Relaxed point defects in MgSiSeS2 (Cmc21)

Each is one defect in a periodic cell, named by the atoms that it adds and removes. Nearby atoms may have rearranged, and its site needn't be the most stable one. Unless it was free, the lattice is the bulk crystal's, which may come from another functional.

Se in place of one Si atom (Mg12S24Se13Si11, charge +1, atomic moments summing to 0.7 μB), relaxed in r2SCAN+rVV10:
60
Lattice="-10.8742 0 0 -5.4371 -9.9347 0 0 0 12.0291" pbc="T T T"
S -10.859 -5.71 1.669
S -7.239 -5.693 1.659
S -3.612 -5.691 1.668
S -9.087 -2.278 1.725
S -1.801 -2.289 1.717
Se -12.673 -8.764 1.812
Se -9.043 -8.771 1.814
Se -5.422 -8.747 1.803
S -5.446 -2.312 1.752
Si -14.484 -7.564 2.685
Si -10.858 -7.578 2.698
Si -7.236 -7.563 2.684
Mg -7.297 -3.509 2.935
Mg -3.591 -3.501 2.948
Mg -10.878 -3.522 2.963
S -12.686 -4.263 4.657
S -9.062 -4.264 4.659
S -5.448 -4.258 4.668
Se -7.475 -1.092 4.709
Se -3.393 -1.097 4.657
S -10.861 -7.663 4.765
S -14.488 -7.614 4.756
S -7.231 -7.605 4.752
Se -10.873 -1.182 4.784
Si -9.127 -2.397 5.676
Si -1.758 -2.387 5.661
Se -5.462 -2.258 5.737
Mg -5.424 -6.48 6.047
Mg -12.66 -6.435 6.006
Mg -9.06 -6.439 6.007
S -10.859 -5.668 7.686
S -7.237 -5.68 7.687
S -3.611 -5.677 7.685
S -9.05 -2.3 7.739
S -1.859 -2.288 7.726
Se -12.671 -8.723 7.808
Se -9.051 -8.728 7.802
Se -5.423 -8.739 7.812
S -5.472 -2.225 7.896
Si -14.487 -7.557 8.708
Si -7.238 -7.561 8.708
Si -10.86 -7.544 8.706
Mg -10.896 -3.475 8.981
Mg -7.32 -3.571 9.062
Mg -3.596 -3.557 9.051
S -12.676 -4.27 10.687
S -9.112 -4.268 10.698
S -5.452 -4.277 10.692
S -10.864 -7.655 10.77
S -7.244 -7.654 10.772
S -14.484 -7.649 10.772
Se -10.89 -1.194 10.783
Se -7.257 -1.217 10.802
Se -3.65 -1.218 10.797
Si -9.088 -2.382 11.687
Si -5.451 -2.4 11.71
Si -1.815 -2.386 11.68
Mg -9.055 -6.45 12.005
Mg -5.426 -6.465 12.015
Mg -12.67 -6.45 12.01

Mg in place of one S atom (Mg13S23Se12Si12, charge +2), relaxed in r2SCAN+rVV10:
60
Lattice="-10.8742 0 0 -5.4371 -9.9347 0 0 0 12.0291" pbc="T T T"
S -7.247 -5.811 1.647
S -3.601 -5.835 1.638
S -10.867 -5.608 1.594
Se -12.6 -8.74 1.744
Se -9.114 -8.72 1.733
S -2.004 -2.355 1.739
S -8.919 -2.35 1.738
Se -5.424 -8.871 1.785
Mg -5.358 -0.897 2.31
Si -14.522 -7.686 2.703
Si -7.187 -7.669 2.705
Si -10.868 -7.437 2.653
Mg -10.885 -3.423 2.934
Mg -3.461 -3.862 3.091
Mg -7.414 -3.813 3.086
S -5.439 -4.321 4.568
S -10.864 -7.632 4.7
S -12.593 -4.317 4.723
S -9.161 -4.312 4.713
Se -7.207 -1.266 4.715
Se -3.693 -1.252 4.743
Se -10.886 -1.201 4.725
S -14.474 -7.735 4.755
S -7.255 -7.733 4.756
Si -5.452 -2.463 5.671
Si -9.114 -2.412 5.658
Si -1.776 -2.412 5.66
Mg -9.053 -6.495 6.049
Mg -5.427 -6.532 6.014
Mg -12.676 -6.507 6.052
S -10.865 -5.681 7.679
S -7.222 -5.688 7.67
S -3.632 -5.692 7.67
S -5.448 -2.348 7.721
S -9.03 -2.247 7.704
S -1.868 -2.247 7.706
Se -12.667 -8.752 7.781
Se -5.426 -8.773 7.801
Se -9.056 -8.747 7.784
Si -14.492 -7.577 8.675
Si -10.864 -7.561 8.68
Si -7.234 -7.571 8.675
Mg -10.888 -3.443 8.935
Mg -7.234 -3.508 9.039
Mg -3.666 -3.513 9.04
S -12.679 -4.217 10.63
S -9.096 -4.208 10.63
S -14.48 -7.652 10.744
S -10.862 -7.652 10.749
S -7.253 -7.644 10.744
S -5.449 -4.172 10.848
Se -7.263 -1.161 10.801
Se -3.644 -1.165 10.782
Se -10.898 -1.147 10.893
Si -1.863 -2.357 11.67
Si -9.051 -2.35 11.673
Mg -5.428 -6.457 11.927
Mg -12.666 -6.389 11.883
Mg -9.063 -6.374 11.882
Si -5.451 -2.267 11.896

Mg in place of one S atom (Mg13S23Se12Si12, charge +4), loosely relaxed in r2SCAN+rVV10:
60
Lattice="-10.8742 0 0 -5.4371 -9.9347 0 0 0 12.0291" pbc="T T T"
S -3.709 -5.832 1.397
S -7.259 -5.543 1.547
Se -5.571 -8.769 1.696
Se -9.066 -8.654 1.707
S -10.953 -5.734 1.665
Se -12.691 -8.857 1.773
S -2.098 -2.626 1.814
S -9.102 -2.304 1.76
Si -14.521 -7.667 2.491
Si -7.281 -7.381 2.57
Si -10.961 -7.586 2.703
Mg -10.917 -3.579 3
Mg -2.006 -0.459 3
Mg -7.441 -3.57 3.111
Mg -3.482 -4.693 3.496
S -14.505 -7.195 4.513
S -7.293 -7.709 4.616
S -5.552 -4.209 4.625
S -9.16 -4.292 4.725
Se -7.325 -1.196 4.705
S -10.907 -7.769 4.752
S -12.524 -4.229 4.944
Se -10.951 -1.112 4.893
Se -3.637 -1.078 5.022
Si -5.522 -2.33 5.638
Si -9.092 -2.395 5.679
Si -1.843 -2.314 5.856
Mg -9.133 -6.555 6.023
Mg -5.534 -6.534 5.997
Mg -12.617 -6.556 6.105
S -7.299 -5.774 7.599
S -3.668 -5.805 7.573
S -10.88 -5.731 7.743
S -5.496 -2.37 7.71
S -9.147 -2.225 7.732
Se -12.697 -8.828 7.76
Se -9.116 -8.811 7.802
Se -5.498 -8.818 7.753
S -1.874 -2.201 7.912
Si -14.537 -7.675 8.62
Si -10.91 -7.625 8.707
Si -7.302 -7.635 8.653
Mg -3.627 -3.68 8.791
Mg -7.388 -3.608 8.764
Mg -10.943 -3.511 8.995
S -5.514 -4.156 10.545
S -9.08 -4.194 10.625
S -14.562 -7.693 10.686
S -7.341 -7.637 10.726
S -12.803 -4.275 10.658
S -10.891 -7.741 10.778
Se -11.01 -1.193 10.929
Se -7.4 -0.972 10.923
Si -5.537 -2.169 11.037
Se -3.664 -0.991 11.048
Si -1.909 -2.465 11.733
Si -9.164 -2.38 11.712
Mg -5.519 -6.462 11.804
Mg -12.701 -6.522 11.881
Mg -9.147 -6.354 11.893

Mg in place of one S atom (Mg13S23Se12Si12, charge +1, atomic moments summing to 0.4 μB), relaxed in r2SCAN+rVV10:
60
Lattice="-10.8742 0 0 -5.4371 -9.9347 0 0 0 12.0291" pbc="T T T"
S -3.613 -5.76 1.637
S -7.244 -5.747 1.642
S -10.867 -5.619 1.626
Se -12.63 -8.709 1.731
Se -9.106 -8.706 1.738
S -8.951 -2.354 1.74
S -1.971 -2.355 1.734
Se -5.423 -8.81 1.779
Mg -5.38 -0.959 2.292
Si -14.522 -7.618 2.69
Si -7.192 -7.611 2.69
Si -10.875 -7.46 2.672
Mg -10.889 -3.428 2.986
Mg -3.487 -3.776 3.13
Mg -7.403 -3.746 3.129
S -5.444 -4.357 4.579
Se -7.199 -1.318 4.601
Se -3.677 -1.32 4.643
S -14.476 -7.703 4.744
S -10.86 -7.653 4.721
S -7.253 -7.697 4.743
S -12.601 -4.312 4.743
S -9.166 -4.302 4.745
Se -10.887 -1.207 4.794
Si -5.451 -2.45 5.591
Si -9.112 -2.387 5.705
Si -1.77 -2.396 5.703
Mg -12.668 -6.497 6.035
Mg -9.057 -6.483 6.035
Mg -5.425 -6.515 6.013
S -10.865 -5.693 7.689
S -7.228 -5.692 7.671
S -3.621 -5.696 7.668
S -5.446 -2.341 7.651
Se -12.67 -8.762 7.778
Se -9.054 -8.755 7.784
Se -5.423 -8.764 7.806
S -9.059 -2.261 7.767
S -1.834 -2.27 7.763
Si -14.483 -7.574 8.679
Si -10.866 -7.573 8.683
Si -7.239 -7.571 8.679
Mg -10.883 -3.478 8.977
Mg -7.235 -3.489 9.005
Mg -3.66 -3.498 9.004
S -12.69 -4.246 10.65
S -14.479 -7.653 10.748
S -7.254 -7.65 10.749
S -9.079 -4.239 10.651
S -5.449 -4.215 10.733
S -10.864 -7.664 10.753
Se -7.259 -1.19 10.782
Se -3.639 -1.197 10.756
Se -10.89 -1.181 10.903
Si -9.038 -2.373 11.679
Si -1.865 -2.377 11.67
Mg -12.664 -6.403 11.923
Mg -9.069 -6.393 11.921
Mg -5.429 -6.433 11.919
Si -5.443 -2.343 11.865

Mg in place of one S atom (Mg13S23Se12Si12, charge +3, atomic moments summing to 0.5 μB), relaxed in r2SCAN+rVV10:
60
Lattice="-10.8742 0 0 -5.4371 -9.9347 0 0 0 12.0291" pbc="T T T"
S -3.73 -5.86 1.372
S -7.275 -5.558 1.528
Se -5.581 -8.774 1.722
Se -9.063 -8.681 1.706
S -10.964 -5.764 1.653
Se -12.7 -8.876 1.763
S -2.086 -2.679 1.823
S -9.115 -2.315 1.758
Si -14.521 -7.667 2.503
Si -7.291 -7.38 2.577
Si -10.964 -7.61 2.697
Mg -10.878 -3.616 2.996
Mg -1.976 -0.505 2.964
Mg -7.395 -3.542 3.055
Mg -3.421 -4.561 3.369
S -14.507 -7.156 4.51
S -7.28 -7.643 4.629
S -5.493 -4.173 4.572
S -10.903 -7.75 4.747
S -9.105 -4.286 4.706
Se -7.309 -1.186 4.693
S -12.507 -4.227 4.933
Se -10.939 -1.114 4.889
Se -3.604 -1.057 5.008
Si -5.499 -2.313 5.63
Si -9.068 -2.392 5.671
Si -1.83 -2.313 5.855
Mg -9.12 -6.519 6.027
Mg -5.524 -6.433 6.015
Mg -12.634 -6.534 6.103
S -7.311 -5.693 7.631
S -3.652 -5.726 7.608
Se -12.714 -8.795 7.74
Se -5.503 -8.746 7.712
S -10.882 -5.725 7.73
S -5.499 -2.294 7.685
S -9.157 -2.235 7.719
Se -9.104 -8.778 7.778
S -1.865 -2.198 7.905
Si -14.543 -7.62 8.609
Si -7.305 -7.579 8.641
Si -10.912 -7.623 8.693
Mg -3.684 -3.553 8.912
Mg -7.358 -3.484 8.9
Mg -10.957 -3.524 8.996
S -5.532 -4.255 10.504
S -9.148 -4.222 10.642
S -14.574 -7.742 10.669
S -7.348 -7.685 10.712
S -12.788 -4.31 10.662
S -10.9 -7.765 10.76
Se -7.376 -1.161 10.824
Se -11.044 -1.195 10.961
Se -3.734 -1.177 10.973
Si -5.586 -2.431 11.613
Mg -5.528 -6.427 11.717
Si -1.954 -2.481 11.716
Si -9.171 -2.377 11.699
Mg -12.721 -6.555 11.853
Mg -9.148 -6.387 11.873

Mg in place of one Se atom (Mg13S24Se11Si12, charge +4), loosely relaxed in r2SCAN+rVV10:
60
Lattice="-10.8742 0 0 -5.4371 -9.9347 0 0 0 12.0291" pbc="T T T"
S -10.865 -5.782 1.551
S -3.657 -5.693 1.648
S -7.21 -5.649 1.633
Se -9.001 -8.761 1.739
Se -12.685 -8.788 1.752
S -9.085 -2.478 1.775
S -1.857 -2.536 1.761
S -5.465 -2.26 1.771
Mg -10.943 -0.954 2.036
Si -10.852 -7.629 2.614
Si -13.989 -7.294 2.815
Si -7.723 -7.248 2.81
Mg -10.899 -3.89 3.089
Mg -7.2 -3.46 3.106
Mg -3.744 -3.487 3.111
S -14.55 -7.739 4.69
S -7.133 -7.72 4.67
S -10.847 -7.607 4.671
S -12.748 -4.268 4.721
S -9.058 -4.267 4.723
S -5.475 -4.237 4.765
Se -7.271 -1.164 4.764
Se -3.671 -1.168 4.755
Se -10.913 -1.121 4.768
Si -9.051 -2.341 5.663
Si -5.469 -2.315 5.722
Si -1.89 -2.342 5.662
Mg -12.672 -6.487 6.061
Mg -9.016 -6.488 6.06
Mg -5.405 -6.358 6.109
S -10.843 -5.742 7.626
S -7.244 -5.663 7.7
S -3.572 -5.668 7.705
S -9.13 -2.189 7.72
S -1.814 -2.19 7.718
Se -12.685 -8.77 7.781
Se -9.01 -8.767 7.778
Se -5.414 -8.724 7.777
S -5.468 -2.16 7.777
Si -14.473 -7.565 8.684
Si -10.849 -7.616 8.655
Si -7.227 -7.559 8.684
Mg -10.909 -3.569 8.77
Mg -7.292 -3.404 8.924
Mg -3.65 -3.407 8.923
S -12.668 -4.117 10.589
S -9.148 -4.104 10.602
S -5.473 -4.114 10.634
S -10.855 -7.654 10.724
S -14.488 -7.647 10.772
S -7.23 -7.628 10.773
Se -7.288 -1.065 10.894
Se -3.651 -1.062 10.887
Se -10.922 -0.864 11.306
Mg -5.416 -6.292 11.716
Si -9.061 -2.301 11.693
Si -5.467 -2.285 11.732
Si -1.887 -2.314 11.68
Mg -12.661 -6.364 11.824
Mg -9.062 -6.347 11.822

Mg in place of one Se atom (Mg13S24Se11Si12, charge +3, atomic moments summing to 0.4 μB), relaxed in r2SCAN+rVV10:
60
Lattice="-10.8742 0 0 -5.4371 -9.9347 0 0 0 12.0291" pbc="T T T"
S -10.832 -5.73 1.61
S -7.167 -5.732 1.644
Se -9.048 -8.795 1.741
S -3.622 -5.659 1.66
S -5.488 -2.301 1.746
Se -12.668 -8.749 1.751
S -1.856 -2.393 1.759
S -9.117 -2.307 1.785
Mg -10.997 -0.67 1.985
Si -10.812 -7.588 2.659
Si -7.367 -7.558 2.682
Si -14.079 -7.34 2.781
Mg -10.902 -3.738 3.061
Mg -7.242 -3.518 3.056
Mg -3.729 -3.467 3.095
S -14.536 -7.734 4.703
S -7.185 -7.728 4.714
S -10.867 -7.645 4.714
S -12.739 -4.261 4.699
S -9.073 -4.274 4.69
S -5.48 -4.257 4.729
Se -7.278 -1.186 4.76
Se -3.676 -1.179 4.772
Se -10.911 -1.135 4.785
Si -9.057 -2.368 5.658
Si -1.884 -2.352 5.667
Si -5.48 -2.349 5.704
Mg -12.673 -6.471 6.047
Mg -9.028 -6.496 6.011
Mg -5.438 -6.412 6.058
S -10.843 -5.729 7.63
S -7.256 -5.674 7.685
S -3.599 -5.67 7.681
S -9.126 -2.23 7.721
S -1.814 -2.223 7.728
Se -12.689 -8.753 7.807
Se -9.028 -8.767 7.794
Se -5.412 -8.728 7.801
S -5.477 -2.204 7.76
Si -10.85 -7.594 8.673
Si -7.236 -7.56 8.685
Si -14.484 -7.547 8.701
Mg -10.904 -3.582 8.821
Mg -7.299 -3.439 8.939
Mg -3.653 -3.43 8.93
S -12.674 -4.126 10.63
S -5.471 -4.139 10.621
S -10.846 -7.617 10.741
S -9.142 -4.121 10.662
S -14.495 -7.589 10.788
S -7.225 -7.625 10.768
Se -3.672 -1.085 10.843
Se -7.292 -1.08 10.853
Se -10.926 -0.875 11.195
Si -9.077 -2.28 11.696
Si -5.48 -2.304 11.707
Si -1.885 -2.289 11.668
Mg -5.444 -6.277 11.809
Mg -12.64 -6.368 11.897
Mg -9.032 -6.387 11.922

Mg in place of one Se atom (Mg13S24Se11Si12, charge -1, atomic moments summing to 0.4 μB), relaxed in r2SCAN+rVV10:
60
Lattice="-10.8742 0 0 -5.4371 -9.9347 0 0 0 12.0291" pbc="T T T"
Mg -12.711 -6.394 0.042
Mg -9.048 -6.371 0.028
Se -12.518 -8.749 1.747
Se -9.175 -8.717 1.742
S -3.674 -5.881 1.697
S -7.23 -5.788 1.664
S -10.88 -5.607 1.671
S -5.436 -2.422 1.715
S -9.086 -2.176 1.785
S -1.814 -2.165 1.789
Mg -5.431 -9.916 1.86
Si -7.158 -7.85 2.549
Si -14.543 -7.952 2.598
Si -10.856 -7.515 2.67
Mg -7.259 -3.592 2.937
Mg -3.635 -3.64 2.925
Mg -10.883 -3.501 2.992
S -14.444 -7.685 4.718
S -7.264 -7.652 4.681
S -10.859 -7.581 4.744
S -5.444 -4.263 4.668
S -12.698 -4.216 4.672
S -9.074 -4.217 4.674
Se -7.243 -1.174 4.793
Se -3.658 -1.165 4.799
Se -10.89 -1.114 4.835
Si -5.445 -2.386 5.675
Si -9.045 -2.338 5.677
Si -1.858 -2.336 5.676
Mg -5.421 -6.542 5.901
Mg -12.706 -6.453 5.958
Mg -9.009 -6.455 5.954
S -10.861 -5.65 7.633
S -7.228 -5.645 7.659
S -3.618 -5.648 7.662
S -9.101 -2.259 7.747
S -5.448 -2.279 7.74
S -1.801 -2.266 7.748
Se -12.671 -8.698 7.834
Se -9.053 -8.691 7.833
Se -5.426 -8.697 7.82
Si -14.492 -7.505 8.701
Si -10.866 -7.495 8.699
Si -7.234 -7.5 8.701
Mg -10.889 -3.545 8.992
Mg -7.279 -3.446 9.018
Mg -3.619 -3.449 9.021
S -5.448 -4.213 10.605
S -12.676 -4.118 10.745
S -9.104 -4.119 10.731
S -14.518 -7.559 10.772
S -7.234 -7.556 10.772
S -10.873 -7.507 10.759
Se -7.206 -1.162 10.822
Se -3.698 -1.152 10.826
Se -10.884 -0.954 11.068
Si -5.449 -2.349 11.662
Si -9.046 -2.205 11.694
Si -1.859 -2.198 11.695
Mg -5.446 -6.239 11.984

Si in place of one S atom (Mg12S23Se12Si13, charge -2), loosely relaxed in r2SCAN+rVV10:
60
Lattice="-10.8742 0 0 -5.4371 -9.9347 0 0 0 12.0291" pbc="T T T"
Mg -12.706 -6.449 0.004
S -7.254 -5.665 1.646
S -10.893 -5.839 1.686
S -3.626 -5.6 1.652
S -9.171 -2.35 1.693
S -1.765 -2.318 1.696
Se -8.959 -8.825 1.832
Se -5.399 -8.687 1.763
Se -12.61 -9.007 1.873
Si -5.528 -1.693 1.949
Si -14.432 -7.518 2.633
Si -10.844 -7.745 2.679
Si -7.198 -7.534 2.667
Mg -10.912 -3.593 2.949
Mg -7.214 -3.394 2.861
Mg -3.735 -3.322 2.861
S -12.737 -4.27 4.624
S -9.049 -4.274 4.613
S -14.499 -7.595 4.727
S -7.202 -7.605 4.745
S -5.456 -4.254 4.678
S -10.842 -7.679 4.76
Se -10.881 -1.242 4.788
Se -7.296 -1.179 4.907
Se -3.602 -1.189 4.882
Si -9.079 -2.428 5.684
Si -5.449 -2.399 5.694
Si -1.81 -2.426 5.691
Mg -12.68 -6.44 5.954
Mg -9.033 -6.431 5.963
Mg -5.406 -6.389 5.998
S -10.859 -5.705 7.654
S -7.242 -5.67 7.685
S -3.592 -5.668 7.702
S -9.095 -2.401 7.748
Se -12.682 -8.737 7.808
Se -9.032 -8.735 7.807
Se -5.416 -8.718 7.798
S -1.797 -2.382 7.752
S -5.44 -2.324 7.761
Si -10.859 -7.568 8.69
Si -14.482 -7.54 8.708
Si -7.232 -7.539 8.7
Mg -10.887 -3.555 9.035
Mg -7.246 -3.486 9.067
Mg -3.645 -3.476 9.083
S -12.679 -4.303 10.696
S -9.087 -4.315 10.694
S -5.46 -4.208 10.713
Se -10.886 -1.249 10.748
Se -7.347 -1.246 10.675
Se -3.554 -1.244 10.675
S -10.878 -7.657 10.755
S -14.509 -7.636 10.774
S -7.222 -7.621 10.762
Si -9.075 -2.393 11.653
Si -1.839 -2.378 11.653
Si -5.491 -2.324 11.902
Mg -9.057 -6.472 12.027
Mg -5.423 -6.34 12.005

Si in place of one S atom (Mg12S23Se12Si13, charge -1, atomic moments summing to 0.4 μB), relaxed in r2SCAN+rVV10:
60
Lattice="-10.8742 0 0 -5.4371 -9.9347 0 0 0 12.0291" pbc="T T T"
S -10.876 -5.759 1.671
S -7.238 -5.66 1.657
S -3.625 -5.635 1.656
S -9.04 -2.364 1.709
S -1.827 -2.328 1.718
Se -12.675 -8.834 1.832
Se -8.996 -8.779 1.809
Se -5.415 -8.71 1.77
Si -5.483 -1.701 1.886
Si -10.853 -7.651 2.677
Si -14.484 -7.523 2.66
Si -7.211 -7.535 2.672
Mg -10.885 -3.537 2.957
Mg -7.158 -3.489 2.998
Mg -3.744 -3.446 2.958
S -12.716 -4.274 4.632
S -9.061 -4.282 4.637
S -14.498 -7.618 4.738
S -7.219 -7.628 4.744
S -5.44 -4.289 4.74
S -10.856 -7.67 4.752
Se -10.884 -1.236 4.78
Se -7.282 -1.212 4.844
Se -3.623 -1.205 4.844
Si -9.083 -2.424 5.683
Si -5.449 -2.395 5.706
Si -1.815 -2.421 5.68
Mg -5.419 -6.454 6.028
Mg -12.678 -6.442 5.97
Mg -9.043 -6.447 5.976
S -10.86 -5.698 7.66
S -7.247 -5.682 7.682
S -3.597 -5.68 7.691
S -9.093 -2.358 7.745
S -1.809 -2.356 7.743
Se -12.678 -8.742 7.802
Se -9.041 -8.743 7.803
Se -5.421 -8.73 7.817
S -5.45 -2.292 7.765
Si -10.861 -7.565 8.69
Si -14.477 -7.548 8.708
Si -7.243 -7.548 8.705
Mg -10.89 -3.538 9.017
Mg -7.258 -3.499 9.029
Mg -3.647 -3.493 9.035
S -12.692 -4.291 10.686
S -9.089 -4.304 10.681
S -5.459 -4.223 10.667
Se -7.334 -1.237 10.677
Se -3.573 -1.227 10.701
S -10.869 -7.654 10.756
S -14.501 -7.634 10.773
S -7.228 -7.629 10.769
Se -10.884 -1.235 10.798
Si -9.056 -2.404 11.661
Si -1.836 -2.393 11.672
Si -5.448 -2.314 11.768
Mg -9.053 -6.457 12.018
Mg -12.687 -6.448 12.02
Mg -5.425 -6.358 11.991

Si in place of one Se atom (Mg12S24Se11Si13, charge -2), relaxed in r2SCAN+rVV10:
60
Lattice="-10.8742 0 0 -5.4371 -9.9347 0 0 0 12.0291" pbc="T T T"
Mg -12.71 -6.471 0.062
Mg -9.022 -6.467 0.067
Mg -5.432 -6.583 0.171
Si -5.421 -8.907 1.68
S -7.268 -5.656 1.693
S -3.584 -5.654 1.686
S -10.865 -5.64 1.663
S -9.061 -2.288 1.725
S -5.446 -2.281 1.737
S -1.836 -2.308 1.718
Se -12.667 -8.689 1.798
Se -9.066 -8.686 1.8
Si -14.691 -7.636 2.641
Si -7.032 -7.649 2.642
Si -10.867 -7.544 2.661
Mg -10.881 -3.484 2.964
Mg -7.254 -3.534 2.951
Mg -3.644 -3.538 2.957
S -10.871 -7.578 4.744
S -12.689 -4.218 4.665
S -9.076 -4.217 4.661
S -5.447 -4.242 4.676
S -14.464 -7.562 4.757
S -7.279 -7.577 4.76
Se -10.887 -1.156 4.783
Se -7.254 -1.172 4.794
Se -3.648 -1.177 4.794
Si -5.45 -2.375 5.681
Si -1.822 -2.351 5.678
Si -9.076 -2.35 5.677
Mg -5.437 -6.49 5.95
Mg -12.689 -6.413 5.967
Mg -9.051 -6.415 5.963
S -10.869 -5.643 7.665
S -7.239 -5.643 7.669
S -3.629 -5.645 7.669
S -1.826 -2.293 7.75
Se -12.669 -8.691 7.793
Se -9.065 -8.695 7.791
Se -5.432 -8.7 7.8
S -9.063 -2.293 7.75
S -5.444 -2.299 7.753
Si -14.491 -7.513 8.698
Si -10.866 -7.515 8.696
Si -7.249 -7.512 8.697
Mg -10.88 -3.491 9.009
Mg -7.246 -3.51 9.027
Mg -3.642 -3.512 9.024
S -14.493 -7.637 10.748
S -7.248 -7.633 10.746
S -12.693 -4.281 10.681
S -9.07 -4.278 10.689
S -5.443 -4.304 10.715
S -10.869 -7.586 10.756
Se -10.885 -1.24 10.766
Se -7.251 -1.229 10.805
Se -3.641 -1.228 10.8
Si -9.07 -2.402 11.695
Si -5.443 -2.427 11.704
Si -1.822 -2.406 11.689

Si in place of one Mg atom (Mg11S24Se12Si13, charge +1, atomic moments summing to 0.6 μB), loosely relaxed in r2SCAN+rVV10:
60
Lattice="-10.8742 0 0 -5.4371 -9.9347 0 0 0 12.0291" pbc="T T T"
Mg -12.646 -6.412 0.002
S -7.198 -5.659 1.587
S -3.671 -5.654 1.59
Se -5.429 -8.665 1.667
S -10.868 -5.66 1.707
S -9.066 -2.296 1.737
S -1.82 -2.298 1.737
Se -12.679 -8.707 1.762
Se -9.057 -8.713 1.766
S -5.444 -2.265 1.775
Si -14.483 -7.533 2.642
Si -7.253 -7.536 2.641
Si -10.867 -7.55 2.697
Mg -10.881 -3.469 3.01
Mg -7.257 -3.465 3.007
Mg -3.63 -3.464 3.008
S -14.502 -7.627 4.702
S -7.236 -7.627 4.701
S -12.697 -4.261 4.67
S -9.065 -4.261 4.669
S -5.444 -4.257 4.662
S -10.869 -7.683 4.762
Se -10.883 -1.197 4.789
Se -7.253 -1.197 4.822
Se -3.64 -1.198 4.826
Si -9.071 -2.384 5.688
Si -5.446 -2.396 5.708
Si -1.817 -2.384 5.689
Mg -12.674 -6.446 5.981
Mg -9.064 -6.446 5.98
Mg -5.432 -6.424 5.96
S -10.869 -5.689 7.673
S -7.241 -5.671 7.654
S -3.625 -5.669 7.653
Se -5.429 -8.738 7.83
S -9.077 -2.292 7.754
S -5.444 -2.338 7.784
S -1.813 -2.291 7.755
Se -12.697 -8.747 7.881
Se -9.038 -8.75 7.879
Si -14.517 -7.519 8.686
Si -10.868 -7.541 8.717
Si -7.221 -7.523 8.686
Mg -10.883 -3.499 8.987
Mg -7.287 -3.513 8.992
Mg -3.602 -3.512 8.994
S -12.681 -4.279 10.677
S -9.084 -4.278 10.676
S -10.871 -7.651 10.785
S -14.576 -7.513 10.796
S -7.166 -7.519 10.796
S -5.444 -4.373 10.774
Se -7.236 -1.28 10.795
Se -3.658 -1.279 10.794
Se -10.883 -1.216 10.807
Si -9.078 -2.409 11.705
Si -1.812 -2.408 11.703
Si -5.445 -2.434 11.753
Mg -9.095 -6.415 12.027
Si -5.434 -6.43 11.999
